Relaxed structures from a DFT study of Si on Al's site next to a vacancy of Al in Al2O3 (R-3c)

They can include metastable forms, forms that only their symmetry keeps from distorting, and reference structures, such as a clean host or a free molecule. Many lattices were held, and may come from another functional. Learned potentials proposed many of the starting structures, and made any amorphous part.

A supercell with the defect (74 Al, 114 O and 1 Si atoms, net moment 2 μB), relaxed in HSE06:
189
Lattice="4.7596 10.9917 -4.3321 7.1393 -9.6178 -4.3321 -11.8989 -1.374 -4.3321" pbc="T T T"
Al 0.012 0.005 -11.061
Al 0.01 -2.751 -10.577
Al -2.375 1.37 -10.572
Al 2.395 1.374 -10.595
O -3.11 -2.858 -9.759
O -3.302 -0.008 -9.753
O 4.057 1.261 -9.773
O 1.656 2.855 -9.751
O -3.105 -5.388 -9.749
O -0.919 -4.124 -9.746
O 1.662 -2.86 -9.745
O -0.723 -1.263 -9.739
O 4.073 -1.255 -9.742
O 6.105 -0.179 -9.726
O 1.471 -0.005 -9.747
O -0.721 1.262 -9.736
O -3.105 2.862 -9.748
O -0.921 4.131 -9.747
O -3.112 5.391 -9.746
Al -4.762 -5.501 -8.908
Al 0.01 -5.498 -8.894
Al -2.38 -1.379 -8.902
Al 2.376 -1.383 -8.892
Al 7.18 -1.437 -8.863
Al 4.799 2.75 -8.944
Al -4.758 2.751 -8.906
Al 0.008 2.755 -8.908
Al -2.386 6.878 -8.908
Al -4.74 -8.235 -8.424
Al -2.374 -4.128 -8.418
Al 2.389 -4.15 -8.404
Al -4.761 0.001 -8.432
Al -0.003 0.001 -8.414
Al 4.729 0.006 -8.378
Al 9.542 -0.016 -8.381
Al -2.379 4.127 -8.425
Al 2.395 4.117 -8.427
Al -4.757 8.252 -8.422
O -3.832 -9.617 -7.58
O -1.65 -8.353 -7.593
O -6.393 -8.343 -7.57
O -4.026 -6.754 -7.584
O 0.727 -6.766 -7.589
O -6.218 -5.492 -7.578
O -1.453 -5.497 -7.587
O 3.3 -5.533 -7.582
O -4.033 -4.237 -7.594
O 0.73 -4.231 -7.585
O 5.484 -4.237 -7.583
O -6.406 -2.624 -7.57
O -1.654 -2.635 -7.589
O 3.108 -2.637 -7.579
O 7.873 -2.648 -7.576
O -3.84 -1.376 -7.597
O 0.918 -1.374 -7.577
O 5.683 -1.382 -7.554
O 10.444 -1.382 -7.575
O -6.413 -0.11 -7.596
O -1.664 -0.11 -7.572
O 3.095 -0.114 -7.575
O 7.861 -0.103 -7.619
O -4.03 1.485 -7.597
O 0.728 1.484 -7.578
O 5.494 1.476 -7.59
O 10.26 1.488 -7.552
O -6.212 2.736 -7.569
O 3.305 2.74 -7.586
O 8.082 2.749 -7.589
O -1.45 2.751 -7.592
O -4.03 4.011 -7.587
O 0.736 4.009 -7.585
O -6.409 5.608 -7.574
O -1.646 5.615 -7.586
O 3.106 5.613 -7.58
O -3.836 6.877 -7.578
O 0.918 6.869 -7.591
O -6.413 8.133 -7.581
O -1.647 8.143 -7.592
O -4.021 9.738 -7.592
O 5.475 4.023 -7.543
Al -4.747 -2.745 -6.757
Al -7.145 1.36 -6.756
Al -2.39 1.386 -6.758
Al 7.14 1.387 -6.754
Al -2.324 9.704 -6.812
Al 2.371 -7.048 -6.726
Al -7.147 -6.863 -6.737
Al -2.369 -6.866 -6.738
Al -0.008 -2.753 -6.736
Al 4.755 -2.759 -6.728
Al 9.524 -2.759 -6.725
Al 2.376 1.384 -6.735
Al -4.751 5.49 -6.732
Al 0.007 5.493 -6.745
Al 4.756 5.504 -6.732
Al -4.76 -5.493 -6.263
Al 0.033 -5.506 -6.25
Al 4.73 -5.506 -6.271
Al -7.126 -1.355 -6.252
Al -2.404 -1.372 -6.251
Al -9.513 2.745 -6.262
Al -0.006 2.744 -6.264
Al 4.757 2.762 -6.272
Al -2.369 6.876 -6.268
Al 2.379 6.88 -6.269
Al 7.134 6.872 -6.259
Al 2.372 -1.375 -6.245
Al 7.125 -1.375 -6.237
Al -4.753 2.727 -6.248
O -3.303 -2.778 -5.457
O -7.897 0.126 -5.462
O -3.084 2.648 -5.463
O 4.238 -9.729 -5.395
O 6.416 -8.122 -5.407
O 1.629 -8.034 -5.367
O -0.931 -6.862 -5.415
O 3.851 -6.882 -5.429
O -3.114 -5.61 -5.42
O 1.652 -5.563 -5.402
O 6.403 -5.606 -5.42
O -5.497 -3.989 -5.429
O -0.727 -4.01 -5.418
O 4.031 -4.005 -5.414
O -8.059 -2.734 -5.416
O 1.449 -2.735 -5.407
O 6.216 -2.749 -5.405
O -10.258 -1.483 -5.419
O -0.746 -1.484 -5.416
O 4.029 -1.482 -5.409
O -5.461 -1.41 -5.395
O -3.192 0.09 -5.395
O 1.644 0.114 -5.413
O 6.409 0.115 -5.42
O -5.629 1.311 -5.395
O -10.441 1.38 -5.418
O -0.939 1.356 -5.431
O 3.834 1.38 -5.422
O -7.847 2.632 -5.429
O 1.643 2.638 -5.416
O 6.413 2.638 -5.423
O -5.481 4.224 -5.416
O -0.727 4.23 -5.419
O 4.026 4.241 -5.405
O -3.297 5.5 -5.416
O 1.459 5.502 -5.417
O 6.213 5.504 -5.4
O -0.724 6.747 -5.411
O 4.024 6.772 -5.411
O 1.633 8.373 -5.434
O 6.406 8.365 -5.411
O 3.805 9.649 -5.412
Al -2.379 -4.129 -4.586
Al 2.377 -4.117 -4.572
Al -9.52 0.002 -4.582
Al -0.009 -0.006 -4.575
Al 4.753 0.009 -4.573
Al -2.388 4.116 -4.576
Al 2.378 4.125 -4.577
Al 4.765 8.24 -4.562
Al 4.781 -8.165 -4.525
Si -4.76 0 -4.373
Al 2.343 -6.866 -4.117
Al -4.763 -2.761 -4.124
Al -0.01 -2.748 -4.088
Al 4.758 -2.744 -4.083
Al -7.146 1.384 -4.12
Al -2.376 1.381 -4.122
Al 2.371 1.375 -4.092
Al -0.008 5.474 -4.094
Al 4.763 5.492 -4.084
O -4.03 -1.278 -3.394
O -6.234 -0.006 -3.413
O -4.022 1.262 -3.408
O -1.668 -2.852 -3.257
O -1.472 0 -3.259
O 3.299 0.003 -3.257
O 0.717 1.265 -3.252
O -1.645 2.855 -3.265
O 3.102 2.864 -3.26
O 0.923 4.122 -3.251
O 3.105 -5.384 -3.246
O 0.915 -4.108 -3.232
O 3.107 -2.853 -3.244
O 0.717 -1.259 -3.244
O 3.111 5.384 -3.245
Al -2.479 -1.364 -2.482
Al 2.377 -1.363 -2.408
Al -0.009 2.755 -2.407
Al -0.015 0.01 -1.936

A supercell with the defect (74 Al, 114 O and 1 Si atoms), relaxed in HSE06:
189
Lattice="4.7596 10.9917 -4.3321 7.1393 -9.6178 -4.3321 -11.8989 -1.374 -4.3321" pbc="T T T"
Al -0.003 0.002 -11.077
Al 0.004 -2.752 -10.587
Al -2.38 1.381 -10.589
Al 2.383 1.371 -10.586
O -0.726 -1.264 -9.756
O 6.273 0.062 -9.767
O -0.726 1.266 -9.755
O 1.653 2.863 -9.752
O -3.104 -5.388 -9.75
O -0.916 -4.129 -9.744
O -3.106 -2.859 -9.739
O 1.657 -2.854 -9.748
O 4.054 -1.258 -9.732
O -3.302 0.002 -9.742
O 1.458 -0.004 -9.746
O 4.007 1.246 -9.704
O -3.106 2.869 -9.746
O -0.917 4.136 -9.747
O -3.103 5.397 -9.743
Al -4.757 -5.503 -8.917
Al 0.009 -5.522 -8.903
Al -2.37 -1.368 -8.909
Al 2.385 -1.374 -8.901
Al 7.151 -1.351 -8.911
Al 4.774 2.73 -8.913
Al -4.762 2.753 -8.907
Al 0.004 2.752 -8.908
Al -2.379 6.888 -8.89
Al -4.764 -8.25 -8.427
Al -2.363 -4.13 -8.432
Al 2.381 -4.126 -8.422
Al -4.759 0.008 -8.41
Al 0.007 0 -8.43
Al 4.755 0.014 -8.406
Al 9.511 -0.01 -8.407
Al -2.378 4.134 -8.425
Al 2.388 4.12 -8.426
Al -4.763 8.252 -8.421
O -3.835 -9.617 -7.581
O -6.409 -8.354 -7.574
O -1.622 -8.371 -7.581
O -4.025 -6.762 -7.586
O 0.739 -6.766 -7.575
O -6.21 -5.491 -7.581
O -1.453 -5.504 -7.582
O 3.297 -5.491 -7.566
O -4.02 -4.244 -7.587
O 0.73 -4.238 -7.576
O 5.49 -4.232 -7.58
O -6.419 -2.643 -7.61
O -1.657 -2.64 -7.578
O 3.109 -2.636 -7.584
O 7.869 -2.635 -7.573
O -3.848 -1.369 -7.56
O 0.921 -1.377 -7.582
O 5.687 -1.362 -7.592
O 10.448 -1.376 -7.571
O -6.408 -0.124 -7.558
O -1.644 -0.116 -7.609
O 3.104 -0.116 -7.57
O 7.872 -0.111 -7.567
O -4.028 1.495 -7.583
O 0.731 1.49 -7.589
O 5.489 1.483 -7.566
O 10.236 1.486 -7.592
O 3.304 2.748 -7.575
O -6.217 2.76 -7.611
O -1.455 2.759 -7.586
O 8.061 2.751 -7.566
O -4.025 4.02 -7.58
O 0.733 4.016 -7.584
O 5.497 4.001 -7.592
O -6.406 5.613 -7.582
O -1.643 5.618 -7.583
O 3.111 5.608 -7.583
O -3.833 6.88 -7.576
O 0.927 6.884 -7.573
O -6.412 8.136 -7.585
O -1.643 8.142 -7.569
O -4.029 9.724 -7.569
Al -2.364 -6.888 -6.752
Al -4.747 -2.776 -6.786
Al -7.136 -6.865 -6.737
Al 2.378 -6.859 -6.709
Al -0.001 -2.752 -6.738
Al 9.523 -2.754 -6.74
Al 4.76 -2.745 -6.748
Al -7.136 1.392 -6.744
Al -2.365 1.379 -6.748
Al 2.375 1.376 -6.74
Al 7.141 1.375 -6.731
Al -4.756 5.502 -6.735
Al 0.007 5.503 -6.739
Al 4.764 5.494 -6.746
Al -2.387 9.613 -6.707
Al -4.746 -5.504 -6.27
Al -0.005 -5.501 -6.259
Al 4.754 -5.497 -6.254
Al -7.219 -1.366 -6.304
Al -2.382 -1.383 -6.26
Al 2.371 -1.373 -6.256
Al 7.147 -1.376 -6.26
Al -9.522 2.738 -6.261
Al 4.757 2.746 -6.259
Al -4.738 2.76 -6.262
Al -0.001 2.755 -6.26
Al 7.143 6.873 -6.255
Al -2.37 6.868 -6.249
Al 2.387 6.87 -6.249
O -2.994 0.143 -5.456
O -5.739 1.48 -5.45
O 3.951 -9.715 -5.434
O 1.675 -8.211 -5.435
O 6.395 -8.132 -5.414
O -0.915 -6.88 -5.415
O 3.835 -6.837 -5.367
O -3.108 -5.602 -5.417
O 1.642 -5.627 -5.401
O 6.409 -5.609 -5.418
O -5.5 -3.968 -5.418
O -0.735 -4.011 -5.415
O 4.027 -4.007 -5.412
O 1.455 -2.751 -5.415
O -8.076 -2.749 -5.42
O -3.314 -2.726 -5.393
O 6.218 -2.749 -5.421
O -5.595 -1.683 -5.436
O -10.249 -1.478 -5.414
O -0.729 -1.488 -5.417
O 4.028 -1.487 -5.427
O -7.848 0.097 -5.399
O 1.641 0.113 -5.412
O 6.416 0.11 -5.411
O -10.444 1.37 -5.416
O -0.916 1.379 -5.427
O 3.838 1.372 -5.41
O -7.864 2.634 -5.423
O -3.12 2.636 -5.397
O 1.651 2.638 -5.417
O 6.408 2.634 -5.409
O -5.483 4.245 -5.417
O -0.728 4.24 -5.416
O 4.031 4.236 -5.424
O -3.294 5.496 -5.411
O 1.46 5.496 -5.416
O 6.22 5.499 -5.425
O -0.719 6.772 -5.412
O 4.037 6.761 -5.414
O 1.679 8.341 -5.372
O 6.403 8.358 -5.416
O 3.824 9.636 -5.404
Al 4.735 -8.246 -4.581
Al -2.387 -4.117 -4.567
Al 2.374 -4.125 -4.569
Al -9.504 0.014 -4.562
Al -0.027 0.013 -4.572
Al 4.763 -0.009 -4.594
Al -2.376 4.107 -4.563
Al 2.381 4.123 -4.576
Al 4.757 8.249 -4.567
Al 2.395 -6.87 -4.074
Al 4.751 -2.755 -4.102
Al -0.007 -2.745 -4.092
Al -7.025 1.292 -4.068
Al -2.511 1.332 -4.067
Al 2.367 1.374 -4.098
Al 0.001 5.503 -4.091
Al 4.761 5.503 -4.099
Al -4.713 -2.659 -4.016
O 0.92 -4.121 -3.253
O 3.102 -2.857 -3.25
O 3.284 -0.006 -3.257
O 3.109 2.853 -3.251
O 0.919 4.12 -3.251
O 3.108 5.382 -3.256
O 3.108 -5.375 -3.238
O -1.65 -2.858 -3.239
O 0.715 -1.26 -3.244
O -1.473 0 -3.247
O 0.72 1.264 -3.248
O -1.676 2.848 -3.247
O -4.024 -1.276 -3.094
O -6.225 -0.007 -3.098
O -4.024 1.275 -3.083
Al -2.368 -1.374 -2.378
Al 2.355 -1.383 -2.406
Al -0.02 2.747 -2.418
Si -4.759 0.002 -2.126
Al -0.004 0.012 -1.926
